Relaxed structures: amorphous Al55Si45 oxynitride with 30% N

A learned potential made each cell by melting and quenching, and DFT then relaxed it at 0 K.

A cell of the glass, with its volume free (Al22N18O42Si18), relaxed in r2SCAN+rVV10:
100
Lattice="10.4702 0 0 0 10.4702 0 0 0 10.4702" pbc="T T T"
O 7.754 5.28 0.004
O 8.958 0.459 0.148
O 6.561 9.718 0.119
O 9.713 7.228 0.234
O 2.72 0.981 0.455
O 0.782 9.44 0.545
O 4.021 3.686 0.604
Al 3.914 7.531 0.646
Si 0.723 7.671 0.726
Si 0.572 2.819 1.137
N 9.588 3.73 1.123
Al 8.438 6.514 1.177
Si 10.053 10.465 1.173
Al 6.416 8.925 1.744
O 3.479 6.237 1.778
N 0.296 1.321 1.938
O 7.054 7.31 1.874
Al 2.833 1.653 2.083
O 7.179 3.149 2.07
Al 3.592 4.487 2.11
N 1.841 3.386 2.221
O 4.678 8.535 2.171
O 9.489 9.343 2.191
N 0.901 7.126 2.322
Si 8.587 3.912 2.509
O 4.426 2.233 2.626
N 8.527 5.601 2.791
Si 5.788 3.053 2.934
O 5.344 4.656 2.906
O 7.137 9.797 3.085
Al 2.44 6.666 3.17
Al 6.694 6.065 3.411
O 2.27 0.605 3.511
Al 10.103 6.688 3.592
Si 8.673 9.556 3.584
Al 0.434 1.191 3.788
Si 1.411 3.978 3.848
O 8.948 3.158 3.933
O 2.719 4.991 3.852
Si 4.643 8.399 3.862
O 0.165 5.033 4.187
O 5.831 7.378 4.277
O 9.002 8.049 4.276
N 9.331 0.41 4.406
N 6.276 2.356 4.44
N 3.13 7.834 4.395
N 4.641 10.011 4.384
N 1.141 2.606 4.835
Si 3.132 0.234 4.881
Al 8.123 1.72 4.912
Si 5.46 0.888 5.068
N 7.115 5.147 5.072
O 0.695 7.483 5.263
Al 9.002 4.482 5.374
Si 6.473 3.688 5.733
Si 2.101 8.167 5.696
O 6.834 0.407 5.809
N 3.984 1.341 5.821
O 1.947 9.9 5.78
Al 9.533 7.959 6.118
N 7.973 3.006 6.356
Al 7.291 6.562 6.355
Si 0.789 2.682 6.505
N 5 3.866 6.517
N 9.102 6.134 6.514
O 7.719 8.301 6.51
O 0.057 4.149 6.617
Al 3.83 2.611 7.038
N 10.287 1.491 7.138
O 2.617 7.954 7.235
Al 7.054 9.766 7.181
O 10.244 8.993 7.286
Al 0.7 10.39 7.351
O 2.117 2.762 7.462
Si 10.156 5.428 7.605
Al 4.876 5.14 7.734
Al 8.636 1.989 7.754
O 6.327 6.176 7.767
O 0.919 6.288 8.054
O 5.646 9.301 8.069
O 7.713 0.534 8.25
O 3.437 5.785 8.367
Si 2.314 6.92 8.498
O 1.867 0.215 8.661
O 3.994 2.325 8.834
O 9.649 4.759 8.953
O 5.607 4.338 9.229
Al 2.264 1.894 9.28
O 8.254 2.694 9.373
Al 6.38 5.91 9.556
Si 5.463 8.897 9.591
Al 7.398 0.89 9.994
Si 4.973 3.011 9.989
O 1.012 2.804 10.059
Si 8.832 4.017 10.089
N 5.45 7.298 10.132
N 2.146 7.602 10.113
Al 2.348 9.82 10.139
O 4.011 9.31 10.219
O 6.007 1.883 10.415

A cell of the glass, with its volume free (Al22N18O42Si18), relaxed in r2SCAN+rVV10:
100
Lattice="10.4808 0 0 0 10.4808 0 0 0 10.4808" pbc="T T T"
O 8.479 0.255 0.03
Si 4.361 0.775 0.12
Si 9.376 9.4 0.204
O 8.043 2.807 0.478
Al 8.564 4.439 0.543
O 5.053 9.922 0.693
O 1.165 1.413 0.822
Al 3.708 3.532 0.81
N 7.281 5.7 1.025
O 4.814 4.968 1.115
Si 8.31 1.397 1.209
N 4.559 2.025 1.168
Si 5.264 8.462 1.217
Si 1.097 4.639 1.414
Al 8.195 7.413 1.577
O 9.923 4.651 1.731
Al 2.289 7.618 1.684
O 9.373 8.961 1.754
O 6.753 8.491 1.936
N 2.215 3.501 2.091
O 4.032 7.907 2.143
O 9.58 1.437 2.218
Si 6.094 5.147 2.276
N 1.753 5.944 2.289
Al 1.802 1.617 2.419
N 7.142 0.957 2.452
O 3.01 0.316 2.615
Al 5.663 2.057 2.575
O 6.318 3.656 2.799
O 1.289 8.556 2.926
Al 6.946 9.757 3.224
N 8.992 7.053 3.282
Si 2.195 4.715 3.489
Al 9.774 5.392 3.49
N 5.923 6.321 3.454
Al 9.962 8.633 3.487
Al 8.683 1.103 3.688
O 5.228 9.389 3.826
Si 3.904 0.09 3.939
Al 4.667 7.551 3.861
O 1.111 1.741 4.027
N 4.826 1.485 4.176
N 8.591 9.775 4.208
N 0.692 4.447 4.319
O 3.558 4.502 4.275
O 8.217 4.987 4.274
Al 7.47 6.62 4.411
O 9.169 2.56 4.628
Al 2.061 8.556 4.592
O 3.199 7.273 4.674
Si 0.354 2.857 4.884
O 2.971 9.965 5.085
Al 7.927 3.663 5.296
O 0.431 8.503 5.278
O 7.31 1.067 5.434
Si 5.818 1.683 5.477
O 6.184 3.286 5.457
Al 4.68 4.339 5.541
O 6.909 7.822 5.634
Al 8.236 10.117 6.024
O 5.605 5.634 6.216
O 0.457 2.557 6.473
O 8.485 4.363 6.744
Si 0.061 8.901 6.844
O 5.226 1.331 6.946
N 9.858 10.471 6.863
O 4.015 3.632 7.039
Si 6.423 8.078 7.204
O 9.364 7.895 7.331
O 7.101 9.654 7.355
Si 10.25 1.502 7.526
O 1.419 8.589 7.74
Si 5.949 5.47 7.781
N 4.896 8.635 7.823
O 1.505 5.025 7.898
Al 5.5 10.343 7.935
O 8.886 2.241 8.145
Si 8.255 3.756 8.206
N 7.011 6.751 8.188
Al 5.018 2.689 8.347
Al 3.154 4.564 8.291
N 6.52 3.955 8.526
O 0.878 1.405 8.699
N 4.512 5.794 8.74
Al 8.769 6.967 8.714
Si 0.425 5.244 9.055
Al 4.098 7.589 9.11
N 9.192 4.891 9.222
O 5.31 1.077 9.252
O 0.194 6.873 9.322
Si 1.262 8.199 9.334
O 3.651 3.337 9.495
O 2.971 0.294 9.867
Si 1.36 0.569 9.993
N 0.44 9.544 10.012
Al 5.773 5.756 10.247
N 2.593 7.75 10.227
O 8.564 7.992 10.226
O 1.228 4.591 10.305
O 5.391 7.491 10.438

A cell of the glass, with its volume free (Al22N18O42Si18), relaxed in r2SCAN+rVV10:
100
Lattice="10.3762 0 0 0 10.3762 0 0 0 10.3762" pbc="T T T"
Al 9.192 6.596 0.066
Al 1.614 8.135 0.19
O 1.948 6.304 0.313
Al 8.502 1.267 0.569
N 1.075 3.828 0.583
Al 1.092 0.239 0.93
O 3.545 8.483 0.982
O 2.585 1.37 1.065
N 10.203 1.448 1.271
Si 1.957 5.039 1.354
Al 5.66 2.596 1.47
O 7.355 2.18 1.604
O 3.478 4.682 1.638
Al 5.028 5.432 1.649
O 8.2 10.005 1.558
O 9.478 6.746 1.817
Si 0.409 2.906 1.86
Al 9.448 8.6 1.881
N 0.896 9.057 1.922
O 6.153 4.183 2.133
O 9.512 3.928 2.265
O 5.426 6.932 2.329
Si 4.453 8.216 2.328
O 5.579 9.431 2.372
Si 2.832 1.757 2.624
O 4.534 1.695 2.7
Al 7.781 3.639 2.72
O 1.312 5.542 2.794
Si 7.109 9.756 2.824
N 1.73 2.927 3.106
Al 9.93 5.558 3.151
O 8.055 8.45 3.243
Al 1.862 9.141 3.53
N 3.335 8.022 3.611
O 2.433 0.538 3.658
O 8.121 5.282 3.749
N 6.836 0.539 4.052
Al 7.948 7 4.217
Si 5.352 1.291 4.268
O 8.176 2.855 4.268
Al 1.862 4.46 4.291
N 3.687 5.147 4.335
O 9.732 6.933 4.534
O 5.349 2.873 4.627
O 0.112 4.478 4.775
Si 3.382 6.762 4.772
O 9.501 0.374 5.093
Al 8.103 1.352 5.173
Al 8.811 4.188 5.181
N 1.019 8.939 5.171
Al 2.724 1.476 5.343
Si 4.428 4.033 5.344
O 6.688 7.248 5.28
N 4.341 0.605 5.429
O 1.814 6.42 5.355
Si 0.532 7.41 5.58
N 2.954 3.239 6.016
Si 0.285 10.207 6.029
O 4.195 7.208 6.115
O 5.632 4.665 6.21
O 1.449 0.975 6.342
Si 5.735 7.469 6.521
O 7.995 1.99 6.762
N 8.382 4.888 6.767
Si 4.805 0.019 6.929
O 5.804 9.057 6.937
O 10.315 7.125 7.145
Si 6.797 4.978 7.279
Al 9.908 5.4 7.587
Si 2.43 3.426 7.721
N 0.199 9.837 7.686
O 5.878 0.85 7.84
N 6.285 6.519 7.839
O 3.493 9.937 7.785
O 0.819 4.033 7.869
Al 1.833 0.264 8.148
O 8.147 8.715 8.128
Al 7.517 2.072 8.401
N 3.467 4.583 8.445
Si 9.721 8.61 8.4
O 6.393 3.848 8.511
Al 6.784 9.735 8.605
N 2.475 1.983 8.694
O 2.883 7.781 9.036
Si 4.905 4.206 9.311
O 9.641 5.332 9.327
Al 3.237 6.146 9.399
O 7.575 0.642 9.547
O 8.887 2.667 9.509
Al 10.319 3.684 9.543
Si 6.181 6.929 9.491
O 5.669 8.517 9.493
Al 3.893 9.144 9.639
N 10.137 8.087 9.946
O 1.836 9.906 9.86
Si 3.567 1.687 9.987
O 4.439 0.358 10.091
N 5.021 5.78 10.122
N 4.715 2.887 10.339
O 7.487 6.754 10.365

A cell of the glass, with its volume free (Al22N18O42Si18), relaxed in r2SCAN+rVV10:
100
Lattice="10.4445 0 0 0 10.4445 0 0 0 10.4445" pbc="T T T"
N 8.145 2.792 0.016
O 7.063 5.424 0.116
O 6.716 0.523 0.197
Si 5.776 6.484 0.45
Al 5.499 9.619 0.381
N 6.505 8.054 0.464
Al 9.872 2.482 0.592
O 2.809 4.186 0.605
O 10.089 0.806 0.939
N 5.288 3.103 0.978
Al 6.755 2.103 1.067
Al 10.315 7.794 1.12
O 2.111 10.08 1.371
O 10.006 6.216 1.777
Si 0.606 0.031 1.941
O 0.14 3.584 1.9
N 5.057 5.961 1.893
O 4.954 10.141 2.021
Al 2.119 3.846 2.145
Al 4.941 4.174 2.424
O 3.115 7.797 2.35
N 10.329 9.083 2.571
Al 3.38 9.489 2.601
Si 10.303 5.008 2.739
O 7.057 1.764 2.791
Si 4.299 6.945 3.048
O 0.961 1.135 3.091
Al 6.267 0.167 3.162
O 3.451 3.509 3.179
O 1.42 5.093 3.247
O 7.648 6.723 3.382
N 7.631 9.429 3.489
Si 6.842 8.018 3.881
Si 9.263 9.334 3.887
O 5.875 4.047 3.965
N 5.203 8.139 3.963
O 9.348 4.91 4.09
O 2.891 9.95 4.165
Al 6.474 2.498 4.477
N 3.944 6.049 4.479
O 5.574 0.937 4.565
Si 0.383 1.281 4.557
Al 2.274 5.485 4.781
Al 8.526 6.428 4.84
O 0.232 2.865 4.852
N 9.532 0.28 4.974
O 9.576 8.031 5.023
Al 4.604 4.351 5.325
O 1.109 6.567 5.361
O 8.075 2.444 5.509
Al 9.339 3.839 5.637
Al 5.033 7.125 5.617
O 7.105 7.624 5.597
O 1.632 1.137 5.654
Si 2.575 10.168 5.694
N 2.762 4.22 6.02
Si 0.484 7.8 6.107
Si 8.392 0.885 6.197
N 5.375 2.827 6.23
Al 1.552 2.872 6.233
O 1.429 9.105 6.168
Al 5.316 0.916 6.334
O 7.047 10.329 6.311
O 8.678 5.456 6.353
O 5.397 5.595 6.527
O 3.827 0.046 6.621
O 0.038 3.64 7.051
Al 6.934 8.618 7.146
O 5.157 8.16 7.214
N 10.339 7.285 7.621
O 8.778 1.145 7.737
O 2.239 2.478 7.825
Si 9.005 6.26 7.838
Si 5.619 3.021 7.884
Al 2.944 4.238 7.855
O 2.779 7.487 8.04
Al 6.044 5.793 8.149
O 6.056 1.472 8.226
O 6.887 4.112 8.335
N 7.539 7.042 8.253
O 1.526 5.125 8.629
Si 0.212 4.057 8.661
Si 4.22 7.886 8.688
O 7.438 9.454 8.71
N 4.391 3.736 8.795
Al 1.316 6.964 8.798
Al 7.531 0.816 9.031
N 9.286 5.01 9.021
O 1.472 0.133 9.103
Si 1.796 1.695 9.218
N 4.925 6.494 9.379
N 0.518 2.754 9.638
Si 7.867 4.291 9.742
Si 7.705 8.116 9.725
N 4.081 9.193 9.746
Al 2.314 9.423 10.115
O 3.111 1.81 10.192
O 1.283 7.89 10.342
O 9.165 8.111 10.315
Si 3.975 3.216 10.405

A cell of the glass, with its volume free (Al22N18O42Si18), relaxed in r2SCAN+rVV10:
100
Lattice="10.501 0 0 0 10.501 0 0 0 10.501" pbc="T T T"
O 8.001 9.116 0.249
O 3.973 9.163 0.24
N 10.114 0.209 0.266
O 2.971 3.938 0.353
N 7.319 6.298 0.386
N 3.289 1.191 0.692
N 7.66 1.379 0.92
N 0.528 2.726 1.146
Si 8.661 10.411 1.067
O 1.844 7.828 1.197
Si 3.597 2.708 1.384
Al 1.534 4.3 1.446
Si 4.039 10.358 1.392
O 5.202 2.784 1.64
O 5.588 0.171 1.755
O 0.128 5.268 1.833
Si 6.315 1.61 2.041
Si 7.496 6.3 2.084
O 8.673 7.386 2.313
O 2.405 5.689 2.642
O 8.99 10.072 2.59
N 2.589 3.094 2.718
O 8.127 4.873 2.693
Si 1.999 7.3 2.673
O 3.429 9.999 2.826
Al 0.909 2.23 2.851
O 6.192 6.674 2.938
Si 9.699 4.92 3.07
Al 9.451 8.561 3.321
O 6.607 1.861 3.606
O 0.79 8.059 3.607
Al 3.24 4.476 3.685
O 10.183 3.447 3.808
O 3.155 7.721 3.814
O 0.873 0.885 3.94
Al 4.3 9.121 4.026
O 4.884 4.631 4.203
O 9.993 6.013 4.272
O 5.987 9.27 4.327
Al 6.075 5.916 4.478
O 8.664 8.81 4.864
Al 1.959 8.243 5.149
Al 6.603 2.062 5.323
O 2.702 4.298 5.343
Si 7.238 9.372 5.355
Si 0.916 0.621 5.499
Al 9.716 3.25 5.549
N 7.449 5.631 5.626
O 7.476 0.471 5.841
Si 10.378 6.217 5.812
O 4.862 6.528 5.761
N 3.608 9.206 5.837
O 0.728 9.493 5.828
Al 4.354 4.769 6.041
N 8.085 2.923 6.225
O 10.491 4.668 6.331
N 1.478 6.78 6.269
N 2.273 1.131 6.443
N 10.384 1.704 6.407
N 5.641 3.489 6.5
O 5.041 0.978 6.608
Al 4.963 8.029 6.607
Si 3.636 0.183 6.709
Si 7.163 4.343 6.698
Al 1.813 4.824 6.732
O 9.457 7.178 6.741
N 6.75 8.476 6.758
Al 8.576 1.249 7.139
Al 7.687 6.766 7.154
Al 10.243 8.722 7.19
Si 1.211 2.027 7.516
O 3.375 5.312 7.549
Al 5.417 2.262 7.839
O 1.566 3.532 7.885
N 9.165 10.088 7.942
Al 2.346 7.198 8
N 7.309 5.217 8.164
O 4.065 7.948 8.233
Al 7.486 9.281 8.365
O 3.571 10.445 8.441
O 7.036 1.727 8.54
N 1.057 8.532 8.61
O 4.022 2.666 8.812
O 8.009 7.662 8.773
N 1.166 1.27 9.05
O 5.957 9.701 9.074
Si 4.47 9.229 9.224
Al 0.18 10.086 9.192
Al 3.485 4.749 9.298
O 9.288 2.427 9.439
Al 2.989 1.385 9.459
O 2.099 6.145 9.45
Si 6.646 5.174 9.735
O 5.046 5.328 9.726
Si 7.732 2.314 9.976
Al 1.059 7.408 10.208
O 7.002 3.681 10.325
Si 0.041 1.807 10.39
O 9.913 7.19 10.446
Si 8.375 7.535 10.377

A cell of the glass, with its volume free (Al22N18O42Si18), relaxed in r2SCAN+rVV10:
100
Lattice="10.5348 0 0 0 10.5348 0 0 0 10.5348" pbc="T T T"
O 10.257 3.291 0.073
Si 4.775 0.553 0.243
O 2.822 8.462 0.223
O 2.77 2.95 0.371
O 6.021 10.083 0.369
Al 8.893 4.231 0.589
O 7.645 2.92 0.716
N 9.344 0.222 0.946
O 9.439 6.994 1.126
Al 2.112 4.592 1.256
Si 5.212 4.722 1.519
Al 2.598 9.509 1.641
O 1.473 0.453 1.678
Al 8.201 1.46 1.653
Al 2.479 1.903 1.724
O 0.689 8.755 1.747
N 3.942 0.659 1.752
O 3.699 5.36 1.867
O 1.439 6.282 1.942
Si 10.532 10.263 2.002
O 5.091 3.211 2.137
O 6.399 5.533 2.206
Si 0.103 7.249 2.159
O 9.136 4.667 2.322
N 1.636 3.38 2.77
Al 5.21 1.62 2.866
O 3.05 8.351 2.916
N 6.979 0.932 3.031
O 9.224 2.136 2.961
O 5.607 9.048 3.03
Al 10.254 3.495 3.121
Al 3.013 6.466 3.089
Al 7.641 5.118 3.267
O 8.159 8.903 3.407
Si 6.875 9.859 3.649
O 10.415 10.305 3.582
N 10.232 7.219 3.822
Si 4.44 8.352 3.864
O 4.475 6.78 4.076
O 7.307 3.649 4.222
Al 8.158 1.838 4.446
O 2.019 5.655 4.351
O 7.622 6.473 4.406
Si 8.725 7.746 4.391
Si 1.755 4.008 4.484
O 4.665 1.466 4.552
N 0.083 3.87 4.879
Al 0.235 0.484 5.077
Al 0.802 6.712 5.212
O 4.057 9.224 5.164
O 6.628 9.996 5.239
N 1.956 0.334 5.542
N 2.847 3.376 5.605
N 9.396 1.307 5.7
Al 3.249 1.605 5.654
Al 5.816 0.854 5.839
Si 6.835 3.72 5.833
O 1.824 7.982 5.872
Si 2.629 9.4 5.949
O 8.629 7.951 6.002
O 5.36 4.286 6.126
N 7.058 2.098 6.193
Si 9.916 4.442 6.347
N 8.139 4.787 6.376
Al 7.567 6.592 6.381
O 0.102 5.874 6.556
Si 3.806 4.337 6.678
O 3.339 5.854 6.688
O 4.41 0.956 6.984
Al 8.652 1.82 7.257
Al 2.976 7.29 7.504
N 3.164 9.209 7.579
N 9.605 3.626 7.852
N 6.821 6.087 8.01
Si 4.383 10.262 8.098
O 3.682 3.697 8.196
Si 8.013 4.723 8.232
O 5.867 9.696 8.222
O 7.152 3.391 8.561
O 1.413 2.617 8.743
O 1.721 7.495 8.719
N 9.363 1.229 8.863
O 4.255 6.882 9.022
Si 10.346 2.631 9.094
Al 2.084 9.196 9.222
Si 2.527 3.65 9.38
Si 5.76 6.246 9.379
N 8.591 8.954 9.5
O 3.678 0.059 9.567
Al 6.788 9.162 9.643
O 0.666 10.017 9.615
O 8.582 5.403 9.773
Si 9.602 10.307 9.78
Al 6.302 3.207 10.04
Al 2.69 6.786 10.017
O 5.277 1.877 10.071
N 2.077 5.119 10.052
Al 8.489 7.262 10.221
O 6.613 7.421 10.237
N 5.523 4.842 10.371
